Relaxed structures: LaInOSe2

Films of LaInOSe2 with (110) faces were cut to different thicknesses. Each has the bulk's composition, and bare surfaces. Indices refer to the conventional cell of the ordered crystal (Aem2). The in-plane lattice was held at the bulk's, and all atoms relaxed.

LaInOSe2 (Aem2), relaxed in HSE06:
{"group": "Aem2", "cell": {"a": 13.409, "b": 5.818, "c": 5.928}, "sites": [["In", "4c", 0.3905, 0.25, 0.0664], ["La", "4c", 0.0891, 0.25, 0.4977], ["O", "4a", 0, 0, 0.2497], ["Se", "4c", 0.2065, 0.25, 0.9971], ["Se", "4c", 0.4147, 0.25, 0.5155]]}

The (110) surface of LaInOSe2 (Aem2), 5.3 Å film, relaxed in HSE06:
20
Lattice="14.6251 0 0 0 5.9261 0 0 0 17.3662" pbc="T T F"
Se 6.809 3.165 5.382
Se 10.601 5.846 6.498
In 8.459 4.612 6.593
O 13.978 1.791 7.754
In 6.589 2.356 7.796
La 1.046 3.142 7.817
O 14.003 4.506 7.847
La 12.078 3.198 7.958
Se 2.311 0.152 8.456
Se 6.91 5.883 8.535
Se 4.246 2.92 8.831
Se 8.846 3.115 8.91
La 13.704 0.235 9.409
La 10.111 0.179 9.549
O 11.779 1.542 9.519
O 11.804 4.754 9.612
In 4.568 5.319 9.571
In 2.698 1.649 10.773
Se 0.555 2.883 10.868
Se 4.348 0.201 11.984

The (110) surface of LaInOSe2 (Aem2), 5.3 Å film, relaxed in PBEsol:
20
Lattice="14.5195 0 0 0 5.8299 0 0 0 17.3662" pbc="T T F"
Se 6.886 3.115 5.455
Se 10.592 0.016 6.66
In 8.439 4.624 6.725
O 13.833 1.701 7.703
La 0.994 3.064 7.683
O 13.844 4.413 7.756
In 6.619 2.32 7.868
La 11.949 3.088 7.967
Se 2.229 0.146 8.332
Se 4.168 2.856 8.666
Se 6.908 5.771 8.7
Se 8.847 3.061 9.034
La 13.647 0.173 9.399
In 4.457 5.235 9.499
O 11.751 1.498 9.61
La 10.082 0.149 9.684
O 11.763 4.616 9.664
In 2.638 1.709 10.642
Se 0.484 2.931 10.706
Se 4.191 0.2 11.911

The (110) surface of LaInOSe2 (Aem2), 5.3 Å film, relaxed in r2SCAN:
20
Lattice="14.6299 0 0 0 5.9275 0 0 0 17.3662" pbc="T T F"
Se 6.891 3.165 5.418
Se 10.624 5.9 6.579
In 8.477 4.665 6.664
O 13.959 1.759 7.719
La 1.02 3.127 7.719
In 6.644 2.359 7.835
O 13.974 4.487 7.788
La 12.053 3.161 7.967
Se 2.279 0.15 8.384
Se 6.913 5.885 8.602
Se 4.248 2.922 8.764
Se 8.882 3.113 8.982
La 13.738 0.197 9.399
In 4.517 5.323 9.531
La 10.14 0.163 9.647
O 11.816 1.523 9.579
O 11.831 4.723 9.647
In 2.684 1.701 10.702
Se 0.537 2.936 10.787
Se 4.269 0.201 11.948

The (110) surface of LaInOSe2 (Aem2), 7.9 Å film, relaxed in HSE06:
30
Lattice="14.6251 0 0 0 5.9261 0 0 0 20.0149" pbc="T T F"
Se 7.031 3.166 6.25
Se 2.111 0.056 6.914
Se 10.761 0.006 7.162
La 0.942 3.027 7.272
In 8.651 4.727 7.295
O 13.907 1.669 7.654
O 13.904 4.361 7.662
La 12.1 3.021 8.164
In 3.975 5.482 8.446
Se 3.928 2.876 8.572
In 6.628 2.608 8.771
Se 6.541 5.909 8.914
La 14.026 0.051 9.291
Se 9.13 3.121 9.576
O 12.313 1.537 10.007
O 12.313 4.474 10.007
Se 0.87 3.121 10.438
La 10.6 0.051 10.724
Se 3.46 5.909 11.101
In 3.372 2.608 11.244
Se 6.072 2.876 11.442
In 6.026 5.482 11.568
La 12.526 3.021 11.851
O 10.719 1.669 12.361
O 10.722 4.361 12.353
La 9.059 3.027 12.743
In 1.349 4.727 12.72
Se 13.864 0.006 12.853
Se 7.89 0.056 13.101
Se 2.97 3.166 13.765

The (110) surface of LaInOSe2 (Aem2), 7.9 Å film, relaxed in PBEsol:
30
Lattice="14.5195 0 0 0 5.8299 0 0 0 20.0149" pbc="T T F"
Se 7.036 3.064 6.278
Se 2.043 0.059 6.949
Se 10.729 0.044 7.216
La 0.927 2.983 7.262
In 8.618 4.664 7.328
O 13.782 1.629 7.637
O 13.785 4.315 7.654
La 11.989 2.981 8.164
In 3.945 5.411 8.444
Se 3.9 2.786 8.537
In 6.597 2.584 8.814
Se 6.523 5.776 8.93
La 13.943 0.062 9.315
Se 9.098 3.059 9.637
O 12.224 1.527 10.007
O 12.224 4.411 10.007
Se 0.83 3.059 10.377
La 10.505 0.062 10.7
Se 3.405 5.776 11.085
In 3.331 2.584 11.201
Se 6.028 2.786 11.478
In 5.983 5.411 11.571
La 12.459 2.981 11.851
O 10.666 1.629 12.378
O 10.663 4.315 12.361
In 1.311 4.664 12.687
Se 13.718 0.044 12.799
La 9.001 2.983 12.753
Se 7.886 0.059 13.066
Se 2.892 3.064 13.737

The (110) surface of LaInOSe2 (Aem2), 7.9 Å film, relaxed in r2SCAN:
30
Lattice="14.6299 0 0 0 5.9275 0 0 0 20.0149" pbc="T T F"
Se 7.079 3.14 6.255
Se 2.094 0.055 6.925
Se 10.771 0.028 7.182
La 0.935 3.026 7.237
In 8.662 4.739 7.311
O 13.898 1.663 7.628
O 13.898 4.365 7.638
La 12.085 3.02 8.153
In 3.984 5.487 8.434
Se 3.949 2.872 8.538
In 6.643 2.616 8.792
Se 6.559 5.907 8.921
La 14.037 0.052 9.285
Se 9.143 3.119 9.607
O 12.317 1.541 10.007
O 12.317 4.474 10.007
Se 0.861 3.119 10.407
La 10.597 0.052 10.73
Se 3.445 5.907 11.094
In 3.361 2.616 11.223
Se 6.055 2.872 11.477
In 6.02 5.487 11.581
La 12.549 3.02 11.862
O 10.736 1.663 12.387
O 10.736 4.365 12.377
In 1.343 4.739 12.704
Se 13.863 0.028 12.833
La 9.069 3.026 12.778
Se 7.91 0.055 13.09
Se 2.925 3.14 13.76

The (110) surface of LaInOSe2 (Aem2), 10.6 Å film, relaxed in HSE06:
40
Lattice="14.6251 0 0 0 5.9261 0 0 0 22.6637" pbc="T T F"
Se 7.696 3.145 5.806
Se 2.128 0.014 6.815
La 0.885 2.994 7.09
Se 10.906 0.078 7.321
In 8.744 4.851 7.336
O 13.856 1.65 7.558
O 13.896 4.343 7.6
In 7.024 2.37 8.139
Se 4.384 2.874 8.108
La 12.107 3.025 8.233
In 4.168 5.51 8.171
Se 6.68 5.855 8.777
La 14.132 0.06 9.184
Se 9.039 3.139 9.627
O 12.436 1.546 10.091
Se 0.929 3.031 10.127
O 12.446 4.493 10.103
In 3.355 2.561 10.532
La 10.717 0.063 10.72
Se 3.36 5.846 10.708
La 12.753 3.026 11.943
Se 5.485 2.883 11.955
In 5.49 5.524 12.132
Se 7.915 0.067 12.537
O 11.023 1.53 12.561
O 11.033 4.51 12.572
Se 14.43 0.176 13.037
La 9.338 3.023 13.479
Se 2.164 2.891 13.887
La 11.363 0.062 14.431
In 4.677 2.547 14.493
In 1.821 5.334 14.525
Se 4.461 5.837 14.556
O 9.574 1.38 15.064
O 9.613 4.613 15.106
In 0.101 1.888 15.328
Se 12.563 3.041 15.343
La 7.96 0.031 15.574
Se 6.716 2.977 15.849
Se 1.148 0.181 16.857

The (110) surface of LaInOSe2 (Aem2), 10.6 Å film, relaxed in PBEsol:
40
Lattice="14.5195 0 0 0 5.8299 0 0 0 22.6637" pbc="T T F"
Se 7.589 2.994 6.047
Se 2.013 0.024 6.874
La 0.818 2.955 7.07
Se 10.776 0.099 7.394
O 13.683 1.618 7.54
In 8.625 4.762 7.508
O 13.725 4.301 7.585
Se 4.245 2.785 8.211
La 11.953 2.992 8.242
In 4.005 5.443 8.304
In 6.876 2.343 8.421
Se 6.529 5.686 9.001
La 14.012 0.075 9.209
Se 8.976 3.073 9.823
O 12.325 1.543 10.088
Se 0.824 3.007 10.075
O 12.328 4.436 10.095
La 10.608 0.087 10.735
In 3.226 2.57 10.687
Se 3.214 5.723 10.844
Se 5.567 2.808 11.819
La 12.693 3.002 11.928
In 5.555 5.485 11.977
Se 7.957 0.092 12.588
O 10.973 1.521 12.568
O 10.975 4.458 12.576
Se 14.324 0.158 12.841
La 9.288 2.99 13.455
Se 2.252 2.771 13.662
In 1.905 5.258 14.242
La 11.347 0.077 14.421
In 4.776 2.528 14.36
Se 4.536 5.7 14.453
O 9.575 1.386 15.078
O 9.618 4.533 15.124
In 0.156 1.847 15.156
Se 12.524 3.014 15.269
La 7.963 0.04 15.593
Se 6.768 2.939 15.79
Se 1.192 0.079 16.616

The (110) surface of LaInOSe2 (Aem2), 10.6 Å film, relaxed in r2SCAN:
40
Lattice="14.6299 0 0 0 5.9275 0 0 0 22.6637" pbc="T T F"
Se 7.699 3.108 5.875
Se 2.112 0.014 6.819
La 0.877 2.993 7.056
Se 10.894 0.081 7.324
In 8.731 4.852 7.375
O 13.85 1.644 7.537
O 13.888 4.348 7.578
Se 4.369 2.874 8.131
In 7.012 2.379 8.229
La 12.092 3.025 8.217
In 4.144 5.524 8.196
Se 6.664 5.843 8.835
La 14.14 0.06 9.188
Se 9.053 3.131 9.696
O 12.436 1.55 10.083
Se 0.904 3.035 10.106
O 12.442 4.496 10.093
In 3.327 2.583 10.57
La 10.706 0.069 10.725
Se 3.328 5.852 10.739
Se 5.52 2.889 11.924
La 12.772 3.033 11.939
In 5.52 5.547 12.094
Se 7.944 0.071 12.558
O 11.035 1.532 12.571
O 11.041 4.514 12.581
Se 14.424 0.167 12.968
La 9.337 3.023 13.476
Se 2.184 2.879 13.829
La 11.385 0.061 14.447
In 1.836 5.343 14.434
In 4.704 2.56 14.468
Se 4.479 5.838 14.533
O 9.59 1.384 15.086
O 9.628 4.608 15.126
In 0.116 1.888 15.288
Se 12.583 3.045 15.339
La 7.971 0.029 15.607
Se 6.735 2.978 15.845
Se 1.149 0.144 16.788
